Relaxed surfaces of Ba2PdF6 (Cmce)

Miller indices refer to the conventional cell with roughly a = 17.1 Å, b = 6.2 Å, c = 6.2 Å. A slab's termination, or an adsorbate's site, needn't be the most stable one. Unless it was free, the lattice is the bulk crystal's, which may come from another functional.

A (100) slab (8 Ba, 24 F and 4 Pd atoms), relaxed in r2SCAN+rVV10:
36
Lattice="6.1541 0 0 0 6.1657 0 0 0 32.8202" pbc="T T F"
Pd 3.077 0 9.049
F 1.689 1.393 9.113
F 4.468 1.389 9.114
F 1.686 4.777 9.114
F 4.465 4.773 9.113
Ba 0 0 10.622
Ba 3.077 3.083 10.619
F 1.512 1.535 12.152
F 4.609 1.569 12.154
F 1.545 4.597 12.154
F 4.642 4.63 12.152
Ba 3.077 0 13.662
Ba 0 3.083 13.699
F 5.17 0.977 15.006
F 2.104 2.095 15.006
F 4.051 4.07 15.006
F 0.984 5.189 15.006
Pd 0 0 16.41
Pd 3.077 3.083 16.41
F 5.181 0.988 17.814
F 2.093 2.106 17.814
F 4.061 4.06 17.814
F 0.973 5.178 17.814
Ba 3.077 0 19.121
Ba 0 3.083 19.158
F 1.532 1.514 20.667
F 4.589 1.547 20.668
F 1.565 4.618 20.668
F 4.622 4.651 20.667
Ba 0 0 22.201
Ba 3.077 3.083 22.198
F 1.391 1.694 23.707
F 4.766 1.69 23.707
F 1.388 4.475 23.707
F 4.763 4.472 23.707
Pd 0 3.083 23.771

A (100) slab (12 Ba, 36 F and 6 Pd atoms), relaxed in r2SCAN+rVV10 with the first 20 atoms held:
54
Lattice="6.1541 0 0 0 6.1657 0 0 0 41.3303" pbc="T T F"
Pd 0 0 16.41
Pd 3.077 3.083 16.41
F 5.178 0.978 17.819
F 2.101 2.105 17.819
F 4.053 4.061 17.819
F 0.976 5.188 17.819
Ba 3.077 0 19.14
Ba 0 3.083 19.14
F 1.539 1.504 20.665
F 4.616 1.579 20.665
F 1.539 4.587 20.665
F 4.616 4.662 20.665
Ba 0 0 22.19
Ba 3.077 3.083 22.19
F 4.053 0.978 23.511
F 0.976 2.105 23.511
F 5.178 4.061 23.511
F 2.101 5.188 23.511
Pd 3.077 0 24.92
Pd 0 3.083 24.92
Pd 3.077 0 9.049
F 1.689 1.393 9.113
F 4.468 1.389 9.114
F 1.686 4.777 9.114
F 4.465 4.773 9.113
Ba 0 0 10.622
Ba 3.077 3.083 10.619
F 1.512 1.535 12.152
F 4.609 1.569 12.154
F 1.545 4.597 12.154
F 4.642 4.63 12.152
Ba 3.077 0 13.662
Ba 0 3.083 13.699
F 5.17 0.977 15.006
F 2.104 2.095 15.006
F 4.051 4.07 15.006
F 0.984 5.189 15.006
F 4.061 0.977 26.324
F 0.973 2.095 26.325
F 5.181 4.07 26.325
F 2.093 5.189 26.324
Ba 3.077 3.083 27.631
Ba 0 0 27.668
F 1.565 1.535 29.178
F 4.622 1.569 29.177
F 1.532 4.597 29.177
F 4.589 4.63 29.178
Ba 3.077 0 30.708
Ba 0 3.083 30.711
F 1.388 1.393 32.217
F 4.763 1.389 32.217
F 1.391 4.777 32.217
F 4.766 4.773 32.217
Pd 0 0 32.281
